Relaxed structures: Pm-3m ScPt3(111) on P63/mmc Ru(0001)

3 cells of ScPt3(111) on 13 of Ru(0001), with [11-2] along [7-5-20]; the film is strained by +0.0% and +0.0% in the plane and +0.3% along its normal. The learned potential PET-MAD placed the film on the substrate, for up to three pairs of terminations. DFT then relaxed up to 6 Å on each side of the interface, with the rest of the substrate held and the rest of the film rigid, and the same atoms of each slab alone.

The interface (54 Pt, 78 Ru and 18 Sc atoms), relaxed in r2SCAN+rVV10:
150
Lattice="-2.6992 9.3502 0 -6.7479 -7.0126 0 0 0 38.4" pbc="T T F"
Ru -6.747 -5.455 6.996
Ru -5.397 -3.118 6.996
Ru -6.747 -0.78 6.996
Ru -4.048 -0.78 6.996
Ru -1.349 -0.78 6.996
Ru -8.097 1.557 6.996
Ru -5.397 1.557 6.996
Ru -2.698 1.557 6.996
Ru -6.747 3.895 6.996
Ru -4.048 3.895 6.996
Ru -1.349 3.895 6.996
Ru -5.397 6.232 6.996
Ru -2.698 6.232 6.996
Ru -6.748 -3.896 9.048
Ru -4.049 -3.896 9.048
Ru -8.097 -1.558 9.048
Ru -5.398 -1.558 9.048
Ru -2.699 -1.558 9.048
Ru -6.748 0.78 9.048
Ru -4.049 0.78 9.048
Ru -1.349 0.78 9.048
Ru -8.097 3.117 9.048
Ru -5.398 3.117 9.048
Ru -2.699 3.117 9.048
Ru -4.049 5.455 9.048
Ru -2.699 7.792 9.048
Ru -6.749 -5.455 11.2
Ru -5.399 -3.118 11.2
Ru -6.749 -0.78 11.2
Ru -4.049 -0.78 11.2
Ru -1.35 -0.78 11.2
Ru -8.098 1.557 11.2
Ru -5.399 1.557 11.2
Ru -2.7 1.557 11.2
Ru -6.749 3.895 11.2
Ru -4.049 3.895 11.2
Ru -1.35 3.895 11.2
Ru -5.399 6.232 11.2
Ru -2.7 6.232 11.2
Ru -6.753 0.795 13.35
Ru -4.059 0.789 13.338
Ru -5.396 3.135 13.34
Ru -2.697 3.12 13.337
Ru -6.749 -3.891 13.361
Ru -4.045 -3.883 13.36
Ru -2.699 -1.551 13.358
Ru -8.095 -1.545 13.359
Ru -5.405 -1.544 13.362
Ru -1.356 0.784 13.352
Ru -8.107 3.129 13.359
Ru -4.043 5.463 13.352
Ru -2.701 7.802 13.353
Ru -4.033 3.903 15.449
Ru -6.762 -5.467 15.493
Ru -5.397 -3.115 15.461
Ru -6.758 -0.762 15.493
Ru -4.054 -0.782 15.463
Ru -1.343 -0.796 15.475
Ru -2.708 1.543 15.451
Ru -8.118 1.564 15.468
Ru -5.414 1.571 15.451
Ru -6.755 3.904 15.461
Ru -1.341 3.896 15.464
Ru -5.382 6.232 15.493
Ru -2.687 6.249 15.474
Ru -6.732 -3.878 17.523
Ru -4.066 -3.888 17.526
Ru -5.386 -1.57 17.522
Ru -4.08 0.777 17.48
Ru -5.392 3.149 17.477
Ru -2.673 3.1 17.482
Ru -3.956 5.425 17.548
Ru -8.032 -1.584 17.578
Ru -2.753 -1.589 17.57
Ru -1.43 0.722 17.553
Ru -6.766 0.884 17.551
Ru -8.111 3.187 17.573
Ru -2.693 7.793 17.57
Pt -4.978 -4.692 19.891
Pt -6.958 -2.684 19.895
Pt -4.235 -1.972 19.896
Pt -1.505 -1.087 19.863
Pt -8.266 1.866 19.868
Pt -2.34 6.241 19.868
Sc -6.244 -0.058 20.043
Pt -3.524 0.823 19.98
Sc -0.857 1.627 20.04
Pt -5.597 2.648 19.971
Pt -2.98 3.542 19.983
Sc -5.015 5.448 20.04
Pt -6.505 -4.273 22.246
Pt -3.828 -3.507 22.247
Pt -5.832 -1.569 22.249
Sc -3.13 -0.781 22.222
Pt -0.426 -0.004 22.225
Pt -7.875 0.38 22.227
Sc -7.192 3.111 22.218
Sc -1.79 4.686 22.225
Pt -3.82 6.64 22.226
Pt -5.152 1.161 22.272
Pt -2.456 1.961 22.27
Pt -4.503 3.895 22.271
Pt -6.06 -5.844 24.531
Sc -5.385 -3.117 24.531
Pt -2.686 -2.337 24.531
Pt -7.409 -1.169 24.531
Pt -4.71 -0.389 24.531
Pt -2.011 0.39 24.531
Pt -6.734 1.558 24.531
Sc -4.035 2.338 24.531
Pt -1.336 3.117 24.531
Pt -6.06 4.286 24.531
Pt -3.361 5.065 24.531
Sc -2.686 7.792 24.531
Pt -4.935 -4.675 26.831
Pt -6.959 -2.727 26.831
Pt -4.26 -1.948 26.831
Pt -1.561 -1.169 26.831
Sc -6.285 0 26.831
Pt -3.586 0.779 26.831
Sc -0.886 1.558 26.831
Pt -8.309 1.948 26.831
Pt -5.61 2.727 26.831
Pt -2.911 3.506 26.831
Sc -4.935 5.454 26.831
Pt -2.236 6.234 26.831
Pt -6.508 -4.281 29.103
Pt -3.813 -3.504 29.104
Pt -5.834 -1.559 29.104
Sc -3.137 -0.779 29.141
Pt -0.436 -0.001 29.104
Pt -7.862 0.392 29.104
Pt -5.159 1.173 29.103
Pt -2.464 1.95 29.104
Sc -7.186 3.117 29.141
Pt -4.485 3.895 29.104
Sc -1.787 4.676 29.141
Pt -3.809 6.627 29.103
Pt -6.03 -5.85 31.383
Sc -5.385 -3.116 31.415
Pt -2.695 -2.307 31.383
Pt -7.431 -1.19 31.384
Pt -4.68 -0.396 31.383
Pt -2.033 0.369 31.384
Pt -6.744 1.589 31.383
Sc -4.035 2.339 31.415
Pt -1.345 3.148 31.383
Pt -6.081 4.265 31.384
Pt -3.33 5.058 31.383
Sc -2.686 7.793 31.415

The strained slab of Pm-3m ScPt3(111) alone (54 Pt and 18 Sc atoms), relaxed in r2SCAN+rVV10:
72
Lattice="-2.6992 9.3502 0 -6.7479 -7.0126 0 0 0 25.6" pbc="T T F"
Pt -4.936 -4.694 7.116
Pt -6.98 -2.716 7.104
Pt -4.249 -1.918 7.116
Pt -1.581 -1.157 7.104
Sc -6.296 0.009 7.057
Pt -3.587 0.76 7.116
Sc -0.897 1.568 7.057
Pt -8.298 1.977 7.116
Pt -5.63 2.739 7.104
Pt -2.9 3.536 7.116
Sc -4.946 5.464 7.057
Pt -2.237 6.214 7.116
Sc -3.142 -0.771 9.329
Sc -7.191 3.125 9.329
Sc -1.793 4.683 9.329
Pt -6.521 -4.277 9.377
Pt -3.815 -3.499 9.379
Pt -5.846 -1.548 9.377
Pt -0.447 0.01 9.377
Pt -7.864 0.397 9.379
Pt -5.171 1.177 9.377
Pt -2.466 1.955 9.379
Pt -4.496 3.906 9.377
Pt -3.822 6.631 9.377
Pt -6.065 -5.837 11.649
Sc -5.39 -3.109 11.649
Pt -2.691 -2.33 11.649
Pt -7.414 -1.162 11.649
Pt -4.715 -0.382 11.649
Pt -2.016 0.397 11.649
Pt -6.739 1.565 11.649
Sc -4.04 2.345 11.649
Pt -1.341 3.124 11.649
Pt -6.065 4.293 11.649
Pt -3.366 5.072 11.649
Sc -2.691 7.799 11.649
Pt -4.94 -4.668 13.95
Pt -6.964 -2.72 13.95
Pt -4.265 -1.941 13.95
Pt -1.566 -1.162 13.95
Sc -6.29 0.007 13.95
Pt -3.59 0.786 13.95
Sc -0.891 1.565 13.95
Pt -8.314 1.955 13.95
Pt -5.615 2.734 13.95
Pt -2.916 3.514 13.95
Sc -4.94 5.461 13.95
Pt -2.241 6.241 13.95
Pt -6.513 -4.274 16.221
Pt -3.818 -3.497 16.223
Pt -5.84 -1.552 16.223
Pt -0.441 0.006 16.223
Pt -7.867 0.399 16.223
Pt -5.164 1.18 16.221
Pt -2.469 1.957 16.223
Pt -4.49 3.902 16.223
Pt -3.814 6.634 16.221
Sc -3.142 -0.772 16.259
Sc -7.191 3.124 16.259
Sc -1.792 4.683 16.259
Pt -6.035 -5.843 18.502
Sc -5.39 -3.109 18.533
Pt -2.7 -2.299 18.501
Pt -7.436 -1.183 18.502
Pt -4.685 -0.389 18.502
Pt -2.038 0.376 18.502
Pt -6.749 1.597 18.501
Sc -4.04 2.346 18.533
Pt -1.35 3.155 18.501
Pt -6.086 4.272 18.502
Pt -3.335 5.065 18.502
Sc -2.691 7.8 18.533
